Relaxed structures from a DFT study of these cases:
- tricarbonyl(cycloheptatriene)molybdenum adsorbed on amorphous TiO2 with 4.1 OH per nm²
- the reaction O-H* + Mo(cht)(CO)3 → O-Mo(CO)3(cht·H)* (Mo(cht)(CO)3 = tricarbonyl(cycloheptatriene)molybdenum) on amorphous TiO2 with 4.1 OH per nm²
- the reaction Mo(cht)(CO)3 → Mo(cht)(CO)2* + CO (Mo(cht)(CO)3 = tricarbonyl(cycloheptatriene)molybdenum) on amorphous TiO2 with 4.1 OH per nm²

They can include metastable forms and reference structures, such as a clean host or a free molecule. Learned potentials proposed many of the starting structures, and made any amorphous part.

A slab (C10H14MoO78Ti36), relaxed in r2SCAN+rVV10 with the first 47 atoms held:
139
Lattice="13 0 0 -6.5 11.2583 0 0 0 32.5" pbc="T T F"
O 7.145 3.862 6
O -3.152 5.491 6.403
O 4.19 3.112 6.476
O 3.922 0.177 6.751
Ti 8.773 4.061 6.781
O -2.293 8.465 6.923
O 9.6 2.466 7.042
Ti 5.65 3.967 7.07
Ti -2.344 6.75 7.476
Ti 3.905 1.723 7.724
O 5.365 5.664 7.66
Ti -2.189 10.043 7.885
O -0.652 6.258 7.987
Ti 9.406 1.253 8.396
O 8.118 4.448 8.43
O 4.618 8.38 8.356
O 4.009 11.092 8.418
O 5.609 2.754 8.466
O 7.615 0.843 8.588
O 2.293 1.978 8.579
O -0.467 9.516 8.633
O -3.709 9.711 8.83
Ti 5.281 6.845 9.042
O 4.681 0.531 9.054
O -3.212 6.684 9.059
O 7.301 7.459 9.077
O 1.489 4.777 9.332
O 6.505 10.214 9.358
Ti 4.756 9.804 9.48
Ti 6.247 1.338 9.596
Ti 8.244 5.801 9.605
Ti 0.102 5.889 9.558
Ti -5.104 9.102 9.731
O 9.808 2.031 9.946
O 3.756 6.204 9.909
Ti 1.299 1.832 10.098
Ti 0.307 9.35 10.187
O 2.165 9.78 10.227
O -0.526 1.768 10.281
O 6.402 5.481 10.282
O 0.693 7.411 10.531
Ti 2.87 4.807 10.566
O -1.097 5.112 10.661
O 4.293 3.589 10.766
O 5.373 8.192 10.752
O -0.17 11.157 10.923
O 1.778 0.325 10.963
O 6.779 2.569 11.083
Ti 10.988 1.43 11.197
O 8.899 5.032 11.152
O 1.805 3.084 11.339
O -1.392 8.985 11.273
O 4.39 10.729 11.275
Ti 5.809 4.256 11.444
O -4.396 8.759 11.431
Ti -2.457 4.959 11.837
Ti 2.667 10.127 11.951
O 10.704 3.061 12.147
O 1.968 5.512 12.104
O 8.775 0.72 12.157
Ti 1.506 7.3 12.287
Ti -2.838 8.582 12.333
O 4.685 5.595 12.361
Ti 5.063 7.511 12.36
O 3.129 8.139 12.363
O 0.935 9.339 12.407
O -2.47 6.766 12.526
Ti 2.156 0.103 12.735
Ti 7.454 1.826 12.684
Ti -0.742 10.384 12.658
O -2.702 10.611 12.748
O 6.784 6.997 13.013
O 11.94 1.201 13.086
Ti 1.868 3.42 13.2
O 6.32 3.902 13.323
O 5.457 9.012 13.433
O 6.271 0.722 13.482
O 2.16 1.67 13.597
O -5.577 10.361 13.629
O -2.233 4.753 13.797
O 0.439 6.883 13.786
Ti -1.454 3.022 13.879
Ti 5.416 10.821 13.905
O 0.266 3.7 13.954
H 0.279 5.939 13.955
Ti 7.308 8.381 14.014
O -1.155 9.109 13.956
O 3.495 10.532 14.021
O 8.377 2.605 14.131
O -3.804 8.194 14.061
O 3.243 4.05 14.23
Ti 4.777 4.968 14.187
Ti -2.967 6.442 14.428
O 4.377 6.709 14.658
O 8.477 5.623 15.007
H 7.075 0.383 15.055
Ti 7.471 4.155 15.055
O 1.369 8.999 15.222
Ti -0.334 8.222 15.349
O 10.806 2.404 15.373
O 7.857 0.38 15.638
O -1.723 6.891 15.558
Ti 2.69 10.091 15.62
O 5.847 4.649 15.691
O 6.682 8.189 15.709
O 5.777 11.077 15.678
Ti 9.065 1.897 15.809
H 2.429 2.762 16.02
Ti 4.982 7.586 16.149
H 6.222 10.32 16.095
O 8.154 3.216 16.539
O 0.856 6.714 16.524
O 3.902 8.974 16.459
H 0.516 1.524 16.591
H 10.821 0.345 16.801
O 9.849 0.382 16.829
O -0.841 9.15 16.821
C 2.187 2.727 17.074
C 0.862 5.735 17.175
H -1.647 8.923 17.294
C 1.048 1.985 17.415
H 3.616 4.277 17.388
H 5.489 5.69 17.449
O 4.999 6.513 17.607
O -2.314 4.484 17.675
C 2.984 3.569 17.914
C -1.194 4.335 17.898
Mo 0.747 4.174 18.285
H -0.583 1.481 18.696
C 0.434 1.863 18.707
C 2.902 3.683 19.288
H 3.471 4.486 19.742
C 0.529 5.392 19.83
C 0.927 2.307 19.913
H 2.985 1.679 20.085
C 2.383 2.59 20.194
H 0.255 2.26 20.761
O 0.446 6.075 20.752
H 2.482 2.916 21.229

A slab (C10H14MoO78Ti36), relaxed in r2SCAN+rVV10 with the first 47 atoms held:
139
Lattice="13 0 0 -6.5 11.2583 0 0 0 32.5" pbc="T T F"
O 7.145 3.862 6
O -3.152 5.491 6.403
O 4.19 3.112 6.476
O 3.922 0.177 6.751
Ti 8.773 4.061 6.781
O -2.293 8.465 6.923
O 9.6 2.466 7.042
Ti 5.65 3.967 7.07
Ti -2.344 6.75 7.476
Ti 3.905 1.723 7.724
O 5.365 5.664 7.66
Ti -2.189 10.043 7.885
O -0.652 6.258 7.987
Ti 9.406 1.253 8.396
O 8.118 4.448 8.43
O 4.618 8.38 8.356
O 4.009 11.092 8.418
O 5.609 2.754 8.466
O 7.615 0.843 8.588
O 2.293 1.978 8.579
O -0.467 9.516 8.633
O -3.709 9.711 8.83
Ti 5.281 6.845 9.042
O 4.681 0.531 9.054
O -3.212 6.684 9.059
O 7.301 7.459 9.077
O 1.489 4.777 9.332
O 6.505 10.214 9.358
Ti 4.756 9.804 9.48
Ti 6.247 1.338 9.596
Ti 8.244 5.801 9.605
Ti 0.102 5.889 9.558
Ti -5.104 9.102 9.731
O 9.808 2.031 9.946
O 3.756 6.204 9.909
Ti 1.299 1.832 10.098
Ti 0.307 9.35 10.187
O 2.165 9.78 10.227
O -0.526 1.768 10.281
O 6.402 5.481 10.282
O 0.693 7.411 10.531
Ti 2.87 4.807 10.566
O -1.097 5.112 10.661
O 4.293 3.589 10.766
O 5.373 8.192 10.752
O -0.17 11.157 10.923
O 1.778 0.325 10.963
O 6.788 2.585 11.059
Ti 10.989 1.423 11.198
O 8.904 5.047 11.157
O 1.804 3.081 11.341
O -1.358 8.974 11.345
O 4.395 10.724 11.27
Ti 5.806 4.263 11.446
O -4.431 8.72 11.428
Ti -2.449 4.943 11.836
Ti 2.67 10.136 11.962
O 1.957 5.511 12.107
O 8.774 0.718 12.16
O 10.687 3.054 12.156
Ti 1.525 7.305 12.291
Ti -2.885 8.558 12.301
O 4.685 5.596 12.367
Ti 5.094 7.506 12.369
O 3.138 8.125 12.353
O 0.947 9.346 12.436
O -2.43 6.764 12.521
Ti 2.167 0.094 12.732
Ti 7.456 1.855 12.663
Ti -0.742 10.402 12.664
O -2.708 10.544 12.764
O 6.821 6.974 12.988
O 11.927 1.199 13.067
Ti 1.881 3.416 13.209
O 6.334 3.905 13.315
O 6.233 0.788 13.432
O 5.5 8.971 13.472
O 2.215 1.66 13.581
O -5.56 10.354 13.62
O -2.162 4.76 13.782
Ti -1.45 2.99 13.884
H 0.195 5.995 13.938
O 0.49 6.916 13.851
Ti 5.445 10.815 13.91
O 0.279 3.642 13.972
O -3.734 8.196 14.043
Ti 7.339 8.352 14.011
O 3.52 10.473 13.992
O 8.378 2.611 14.116
O 3.247 4.056 14.235
Ti 4.783 4.979 14.196
O -0.997 9.377 14.195
Ti -2.893 6.439 14.424
O 4.393 6.716 14.664
H 7.144 0.338 14.881
Ti 7.499 4.164 15.038
O 8.567 5.595 14.997
O 10.754 2.434 15.379
Ti -0.256 8.251 15.375
O 1.534 8.791 15.394
O 7.898 0.303 15.498
H 3.515 1.572 15.469
O -1.599 6.879 15.52
Ti 2.772 10.034 15.627
O 5.767 11.223 15.592
O 5.892 4.694 15.677
O 6.798 8.037 15.685
Ti 9.043 1.863 15.791
H 5.19 0.02 16.031
Ti 5.067 7.577 16.148
H 6.365 11.058 16.343
C 4.046 1.759 16.395
O 4.082 9.043 16.441
O 8.134 3.184 16.528
C 5.059 0.846 16.72
O 9.759 0.351 16.869
H 2.564 3.212 16.883
O -0.606 8.885 17.034
H 10.706 0.352 17.066
C 3.524 2.822 17.205
H 5.334 5.641 17.476
O 4.973 6.53 17.611
H -1.359 8.601 17.57
O 0.58 0.121 17.939
C 5.828 0.768 17.93
C 1.676 0.472 18.149
H 6.147 3.622 18.114
H -0.163 11.078 18.069
C 4.031 3.278 18.404
Mo 3.539 0.858 18.511
C 5.473 3.132 18.829
C -2.91 10.175 18.769
O -2.924 9.02 18.866
C 5.849 1.678 18.963
H 3.419 3.98 18.957
H 5.606 3.624 19.792
H 6.366 1.377 19.867
C 3.11 1.139 20.432
O 2.89 1.344 21.541

A slab (C10H14MoO78Ti36), relaxed in r2SCAN+rVV10 with the first 47 atoms held:
139
Lattice="13 0 0 -6.5 11.2583 0 0 0 32.5" pbc="T T F"
O 7.145 3.862 6
O -3.152 5.491 6.403
O 4.19 3.112 6.476
O 3.922 0.177 6.751
Ti 8.773 4.061 6.781
O -2.293 8.465 6.923
O 9.6 2.466 7.042
Ti 5.65 3.967 7.07
Ti -2.344 6.75 7.476
Ti 3.905 1.723 7.724
O 5.365 5.664 7.66
Ti -2.189 10.043 7.885
O -0.652 6.258 7.987
Ti 9.406 1.253 8.396
O 8.118 4.448 8.43
O 4.618 8.38 8.356
O 4.009 11.092 8.418
O 5.609 2.754 8.466
O 7.615 0.843 8.588
O 2.293 1.978 8.579
O -0.467 9.516 8.633
O -3.709 9.711 8.83
Ti 5.281 6.845 9.042
O 4.681 0.531 9.054
O -3.212 6.684 9.059
O 7.301 7.459 9.077
O 1.489 4.777 9.332
O 6.505 10.214 9.358
Ti 4.756 9.804 9.48
Ti 6.247 1.338 9.596
Ti 8.244 5.801 9.605
Ti 0.102 5.889 9.558
Ti -5.104 9.102 9.731
O 9.808 2.031 9.946
O 3.756 6.204 9.909
Ti 1.299 1.832 10.098
Ti 0.307 9.35 10.187
O 2.165 9.78 10.227
O -0.526 1.768 10.281
O 6.402 5.481 10.282
O 0.693 7.411 10.531
Ti 2.87 4.807 10.566
O -1.097 5.112 10.661
O 4.293 3.589 10.766
O 5.373 8.192 10.752
O -0.17 11.157 10.923
O 1.778 0.325 10.963
O 6.784 2.573 11.071
Ti 10.989 1.428 11.201
O 8.906 5.05 11.159
O 1.809 3.078 11.342
O -1.378 8.986 11.296
O 4.392 10.724 11.283
Ti 5.809 4.256 11.442
O -4.389 8.743 11.427
Ti -2.45 4.954 11.843
Ti 2.657 10.137 11.965
O 10.699 3.061 12.15
O 1.96 5.514 12.104
O 8.766 0.727 12.163
Ti 1.511 7.293 12.3
Ti -2.843 8.576 12.331
O 4.681 5.585 12.363
Ti 5.066 7.495 12.355
O 3.125 8.123 12.351
O 0.936 9.355 12.435
O -2.426 6.77 12.538
Ti -0.748 10.422 12.636
Ti 2.139 0.07 12.721
Ti 7.456 1.859 12.687
O -2.704 10.6 12.748
O 6.796 6.968 12.993
O 11.91 1.191 13.083
Ti 1.866 3.386 13.213
O 6.345 3.899 13.312
O 6.244 0.766 13.459
O 5.449 8.956 13.468
O 2.119 1.628 13.583
O -5.591 10.312 13.587
O -2.223 4.748 13.797
Ti -1.457 2.998 13.888
O 0.257 3.68 13.943
O 0.513 6.906 13.873
Ti 5.398 10.788 13.881
H 0.302 5.97 14.023
Ti 7.317 8.342 14.008
O -1.126 9.201 14.016
O 3.467 10.468 14.007
O 8.381 2.613 14.137
O -3.772 8.188 14.062
O 3.293 3.969 14.192
Ti 4.782 4.951 14.187
Ti -2.911 6.44 14.436
O 4.361 6.68 14.673
H 7.102 0.367 14.976
O 8.532 5.631 15.021
H 3.796 1.309 15.142
Ti 7.506 4.171 15.053
Ti -0.34 8.282 15.341
O 10.772 2.413 15.384
O 1.436 8.864 15.434
O -1.624 6.873 15.547
O 7.874 0.343 15.57
O 5.765 11.099 15.6
O 5.88 4.664 15.679
O 6.737 8.114 15.702
Ti 2.73 10.056 15.657
H -4.056 10.721 15.705
Ti 9.057 1.877 15.824
Ti 5.021 7.553 16.147
C 3.877 0.955 16.162
H 6.088 10.39 16.174
O 4.027 9.015 16.446
O 8.159 3.219 16.544
C -3.432 11.119 16.498
H 4.996 2.71 16.612
O 1.708 4.414 16.838
O 9.773 0.363 16.881
O -0.82 9.1 16.888
C 4.685 1.758 17.032
H 10.708 0.419 17.134
C 2.046 3.389 17.252
H -1.707 9.016 17.254
H 5.355 5.65 17.549
O 5.017 6.552 17.639
C -3.639 10.551 17.8
H -4.499 9.892 17.88
C 0.576 1.354 18.036
Mo 2.519 1.614 17.974
O -0.578 1.25 18.107
C 4.956 1.547 18.366
H -0.837 10.791 18.639
H 5.454 2.356 18.887
C -2.973 10.865 18.972
C 4.909 0.209 19.06
C 2.416 2.339 19.816
H -3.383 10.442 19.881
H 5.154 0.354 20.112
O 2.405 2.723 20.9

A slab (C10H14MoO78Ti36), relaxed in r2SCAN+rVV10 with the first 47 atoms held:
139
Lattice="13 0 0 -6.5 11.2583 0 0 0 32.5" pbc="T T F"
O 7.145 3.862 6
O -3.152 5.491 6.403
O 4.19 3.112 6.476
O 3.922 0.177 6.751
Ti 8.773 4.061 6.781
O -2.293 8.465 6.923
O 9.6 2.466 7.042
Ti 5.65 3.967 7.07
Ti -2.344 6.75 7.476
Ti 3.905 1.723 7.724
O 5.365 5.664 7.66
Ti -2.189 10.043 7.885
O -0.652 6.258 7.987
Ti 9.406 1.253 8.396
O 8.118 4.448 8.43
O 4.618 8.38 8.356
O 4.009 11.092 8.418
O 5.609 2.754 8.466
O 7.615 0.843 8.588
O 2.293 1.978 8.579
O -0.467 9.516 8.633
O -3.709 9.711 8.83
Ti 5.281 6.845 9.042
O 4.681 0.531 9.054
O -3.212 6.684 9.059
O 7.301 7.459 9.077
O 1.489 4.777 9.332
O 6.505 10.214 9.358
Ti 4.756 9.804 9.48
Ti 6.247 1.338 9.596
Ti 8.244 5.801 9.605
Ti 0.102 5.889 9.558
Ti -5.104 9.102 9.731
O 9.808 2.031 9.946
O 3.756 6.204 9.909
Ti 1.299 1.832 10.098
Ti 0.307 9.35 10.187
O 2.165 9.78 10.227
O -0.526 1.768 10.281
O 6.402 5.481 10.282
O 0.693 7.411 10.531
Ti 2.87 4.807 10.566
O -1.097 5.112 10.661
O 4.293 3.589 10.766
O 5.373 8.192 10.752
O -0.17 11.157 10.923
O 1.778 0.325 10.963
O 6.777 2.569 11.08
Ti 10.988 1.431 11.197
O 8.902 5.035 11.153
O 1.805 3.083 11.339
O -1.396 8.985 11.264
O 4.391 10.73 11.274
Ti 5.808 4.257 11.443
O -4.394 8.762 11.431
Ti -2.455 4.959 11.84
Ti 2.668 10.125 11.949
O 8.774 0.721 12.149
O 1.964 5.512 12.103
O 10.703 3.061 12.151
Ti 1.504 7.3 12.295
Ti -2.834 8.58 12.333
O 4.685 5.593 12.361
Ti 5.062 7.51 12.359
O 3.127 8.139 12.365
O 0.934 9.34 12.403
O -2.465 6.764 12.532
Ti 2.155 0.098 12.734
Ti 7.452 1.821 12.678
Ti -0.743 10.38 12.651
O -2.701 10.613 12.745
O 6.782 6.997 13.012
O 11.937 1.2 13.087
Ti 1.866 3.415 13.199
O 6.324 3.898 13.322
O 5.451 9.011 13.436
O 6.279 0.71 13.488
O 2.159 1.666 13.595
O -5.583 10.359 13.63
O -2.23 4.754 13.804
O 0.471 6.896 13.818
Ti -1.458 3.021 13.884
O -1.167 9.088 13.928
Ti 5.416 10.821 13.905
O 0.265 3.688 13.961
H 0.291 5.955 13.983
Ti 7.305 8.38 14.016
O 3.489 10.54 14.012
O 8.37 2.586 14.135
O -3.809 8.187 14.058
O 3.244 4.045 14.224
Ti 4.777 4.964 14.187
Ti -2.968 6.445 14.434
O 4.376 6.702 14.659
H 7.09 0.383 15.021
O 8.479 5.613 15.001
Ti 7.47 4.147 15.054
O 1.359 9.005 15.21
O 10.798 2.397 15.377
Ti -0.375 8.249 15.368
O -1.722 6.905 15.565
Ti 2.686 10.079 15.606
O 7.824 0.365 15.666
O 5.849 4.641 15.69
O 6.678 8.181 15.707
O 5.768 11.08 15.68
Ti 9.059 1.885 15.809
H 2.427 2.918 16.06
Ti 4.979 7.58 16.15
H 6.234 10.339 16.101
H 0.5 1.643 16.497
O 8.151 3.203 16.541
O 3.892 8.963 16.453
O 0.796 6.82 16.635
O -0.865 9.308 16.747
H 10.807 0.327 16.804
O 9.834 0.367 16.83
H -0.406 10.105 17.029
C 2.142 2.835 17.101
C 0.788 5.819 17.255
C 0.994 2.075 17.36
H 3.548 4.377 17.544
H 5.496 5.69 17.459
O -2.393 4.549 17.607
O 4.993 6.506 17.607
C -1.281 4.396 17.859
C 2.9 3.642 18.009
Mo 0.647 4.225 18.308
H -0.689 1.512 18.545
C 0.324 1.895 18.617
C 2.757 3.693 19.383
C 0.763 2.286 19.862
H 3.302 4.476 19.896
C 0.369 5.386 19.888
H 2.813 1.654 20.089
C 2.205 2.559 20.216
H 0.055 2.202 20.678
O 0.251 6.037 20.829
H 2.261 2.837 21.267

A slab (C10H14MoO78Ti36), relaxed in r2SCAN+rVV10 with the first 47 atoms held:
139
Lattice="13 0 0 -6.5 11.2583 0 0 0 32.5" pbc="T T F"
O 7.145 3.862 6
O -3.152 5.491 6.403
O 4.19 3.112 6.476
O 3.922 0.177 6.751
Ti 8.773 4.061 6.781
O -2.293 8.465 6.923
O 9.6 2.466 7.042
Ti 5.65 3.967 7.07
Ti -2.344 6.75 7.476
Ti 3.905 1.723 7.724
O 5.365 5.664 7.66
Ti -2.189 10.043 7.885
O -0.652 6.258 7.987
Ti 9.406 1.253 8.396
O 8.118 4.448 8.43
O 4.618 8.38 8.356
O 4.009 11.092 8.418
O 5.609 2.754 8.466
O 7.615 0.843 8.588
O 2.293 1.978 8.579
O -0.467 9.516 8.633
O -3.709 9.711 8.83
Ti 5.281 6.845 9.042
O 4.681 0.531 9.054
O -3.212 6.684 9.059
O 7.301 7.459 9.077
O 1.489 4.777 9.332
O 6.505 10.214 9.358
Ti 4.756 9.804 9.48
Ti 6.247 1.338 9.596
Ti 8.244 5.801 9.605
Ti 0.102 5.889 9.558
Ti -5.104 9.102 9.731
O 9.808 2.031 9.946
O 3.756 6.204 9.909
Ti 1.299 1.832 10.098
Ti 0.307 9.35 10.187
O 2.165 9.78 10.227
O -0.526 1.768 10.281
O 6.402 5.481 10.282
O 0.693 7.411 10.531
Ti 2.87 4.807 10.566
O -1.097 5.112 10.661
O 4.293 3.589 10.766
O 5.373 8.192 10.752
O -0.17 11.157 10.923
O 1.778 0.325 10.963
O 6.787 2.579 11.061
Ti 10.99 1.423 11.195
O 8.902 5.043 11.155
O 1.801 3.086 11.339
O -1.361 8.97 11.334
O 4.39 10.725 11.269
Ti 5.809 4.259 11.444
O -4.437 8.721 11.432
Ti -2.451 4.942 11.834
Ti 2.668 10.136 11.958
O 1.957 5.517 12.104
O 8.766 0.713 12.166
O 10.687 3.051 12.154
Ti 1.52 7.306 12.295
Ti -2.882 8.558 12.296
O 4.689 5.598 12.361
Ti 5.089 7.507 12.367
O 3.136 8.129 12.359
O 0.942 9.345 12.429
O -2.437 6.762 12.518
Ti 2.17 0.103 12.737
Ti 7.447 1.852 12.672
Ti -0.742 10.4 12.657
O -2.706 10.545 12.75
O 6.819 6.98 12.988
O 11.934 1.195 13.066
Ti 1.879 3.422 13.21
O 6.339 3.901 13.309
O 6.223 0.783 13.44
O 5.502 8.987 13.455
O 2.21 1.671 13.571
O -5.561 10.367 13.631
O -2.175 4.757 13.782
O 0.467 6.908 13.843
Ti -1.453 2.991 13.882
H 0.171 5.987 13.927
Ti 5.439 10.82 13.912
O 0.274 3.648 13.973
O -3.734 8.199 14.041
Ti 7.343 8.365 13.993
O 3.533 10.496 14.01
O 8.371 2.599 14.127
O 3.249 4.073 14.221
Ti 4.792 4.976 14.191
O -1.012 9.363 14.181
Ti -2.899 6.434 14.422
O 4.422 6.718 14.661
H 7.112 0.316 14.937
Ti 7.506 4.156 15.05
O 8.555 5.604 15.005
O 1.545 8.775 15.321
H 4.634 0.124 15.376
O 10.757 2.419 15.369
Ti -0.258 8.246 15.366
O 7.88 0.291 15.535
O -1.61 6.875 15.519
Ti 2.756 10.023 15.628
O 5.806 11.22 15.629
O 5.882 4.653 15.678
O 6.809 8.091 15.682
Ti 9.04 1.847 15.803
C 3.804 0.44 15.995
Ti 5.085 7.586 16.144
H -3.286 9.672 16.078
H 6.577 10.907 16.129
H 4.713 2.361 16.172
H 0.916 2.013 16.318
C 3.802 1.815 16.398
O 4.069 9.027 16.436
C -3.549 10.667 16.419
O 8.152 3.189 16.53
O 9.827 0.345 16.82
H 10.797 0.338 16.872
O -0.575 8.901 17
C 2.853 2.464 17.157
C 1.42 2.013 17.295
C -4.622 10.749 17.373
H 3.095 3.469 17.485
H 5.444 5.683 17.556
O 5.044 6.562 17.62
H -1.032 8.615 17.798
H -4.949 9.793 17.774
C 1.353 0.646 17.936
H 0.885 2.721 17.926
Mo 3.755 0.488 18.332
C 5.709 0.76 18.486
O 6.854 0.859 18.568
H 0.657 0.511 18.757
C -2.355 10.062 19.244
O -2.041 9.04 19.695
C 3.457 1.422 20.07
O 3.239 1.981 21.049

A slab (C9H14MoO77Ti36), relaxed in r2SCAN+rVV10 with the first 47 atoms held:
137
Lattice="13 0 0 -6.5 11.2583 0 0 0 32.5" pbc="T T F"
O 7.145 3.862 6
O -3.152 5.491 6.403
O 4.19 3.112 6.476
O 3.922 0.177 6.751
Ti 8.773 4.061 6.781
O -2.293 8.465 6.923
O 9.6 2.466 7.042
Ti 5.65 3.967 7.07
Ti -2.344 6.75 7.476
Ti 3.905 1.723 7.724
O 5.365 5.664 7.66
Ti -2.189 10.043 7.885
O -0.652 6.258 7.987
Ti 9.406 1.253 8.396
O 8.118 4.448 8.43
O 4.618 8.38 8.356
O 4.009 11.092 8.418
O 5.609 2.754 8.466
O 7.615 0.843 8.588
O 2.293 1.978 8.579
O -0.467 9.516 8.633
O -3.709 9.711 8.83
Ti 5.281 6.845 9.042
O 4.681 0.531 9.054
O -3.212 6.684 9.059
O 7.301 7.459 9.077
O 1.489 4.777 9.332
O 6.505 10.214 9.358
Ti 4.756 9.804 9.48
Ti 6.247 1.338 9.596
Ti 8.244 5.801 9.605
Ti 0.102 5.889 9.558
Ti -5.104 9.102 9.731
O 9.808 2.031 9.946
O 3.756 6.204 9.909
Ti 1.299 1.832 10.098
Ti 0.307 9.35 10.187
O 2.165 9.78 10.227
O -0.526 1.768 10.281
O 6.402 5.481 10.282
O 0.693 7.411 10.531
Ti 2.87 4.807 10.566
O -1.097 5.112 10.661
O 4.293 3.589 10.766
O 5.373 8.192 10.752
O -0.17 11.157 10.923
O 1.778 0.325 10.963
O 6.779 2.579 11.086
Ti 10.987 1.426 11.196
O 8.902 5.034 11.151
O 1.807 3.081 11.343
O -1.369 8.969 11.326
O 4.399 10.726 11.268
Ti 5.804 4.26 11.446
O -4.429 8.739 11.43
Ti -2.453 4.951 11.836
Ti 2.675 10.121 11.949
O 1.975 5.517 12.102
O 8.792 0.717 12.159
O 10.699 3.057 12.154
Ti 1.516 7.3 12.271
Ti -2.875 8.565 12.304
O 4.679 5.606 12.357
Ti 5.062 7.518 12.36
O 3.144 8.145 12.351
O 0.956 9.332 12.417
O -2.468 6.764 12.517
Ti 2.174 0.082 12.733
Ti 7.453 1.806 12.669
Ti -0.729 10.341 12.714
O -2.703 10.538 12.785
O 6.794 6.985 13.004
O 11.941 1.199 13.081
Ti 1.882 3.388 13.215
O 6.289 3.922 13.343
O 6.264 0.725 13.474
O 5.478 9.001 13.455
O 2.203 1.643 13.584
O -5.568 10.351 13.627
O 0.392 6.895 13.728
O -2.199 4.762 13.792
Ti -1.449 3.017 13.88
O 0.275 3.669 13.949
Ti 5.45 10.83 13.911
H 0.316 5.952 13.95
O -3.782 8.2 14.044
Ti 7.318 8.36 14.006
O 3.522 10.526 14.011
O 8.343 2.614 14.122
O -0.999 9.211 14.129
O 3.249 4.05 14.23
Ti 4.762 4.979 14.18
Ti -2.94 6.444 14.418
O 4.34 6.745 14.625
H 7.093 0.346 15.009
Ti 7.457 4.179 15.048
O 8.502 5.615 14.99
O 1.504 8.904 15.303
O 10.765 2.431 15.368
Ti -0.216 8.132 15.419
O 7.873 0.347 15.596
O -1.728 6.919 15.565
Ti 2.746 10.099 15.618
O 5.853 4.749 15.697
O 6.707 8.108 15.703
O 5.803 11.161 15.66
Ti 9.039 1.902 15.791
Ti 4.987 7.585 16.097
H 6.276 10.471 16.146
O 0.888 6.449 16.298
O 8.141 3.23 16.532
O 4.05 9.047 16.451
O 9.835 0.404 16.84
H 10.807 0.416 16.849
O -0.597 8.933 17.014
C 1.756 6.385 17.12
H 5.313 5.601 17.302
H -1.458 8.759 17.407
O 4.944 6.456 17.598
O 2.623 3.214 17.921
C 2.818 4.332 18.136
Mo 2.942 6.257 18.566
H 1.322 8.812 19.139
H 3.626 9.209 19.382
H 0.158 6.805 19.474
C 1.885 8.028 19.636
C 3.267 8.263 19.771
C 1.166 6.825 19.874
H 5.283 7.68 20.072
H 1.057 4.763 20.31
C 1.72 5.62 20.343
C 4.265 7.374 20.292
C 4.117 6.131 20.848
H 5.026 5.57 21.034
C 2.829 5.556 21.377
H 2.999 4.511 21.637
H 2.526 6.068 22.3
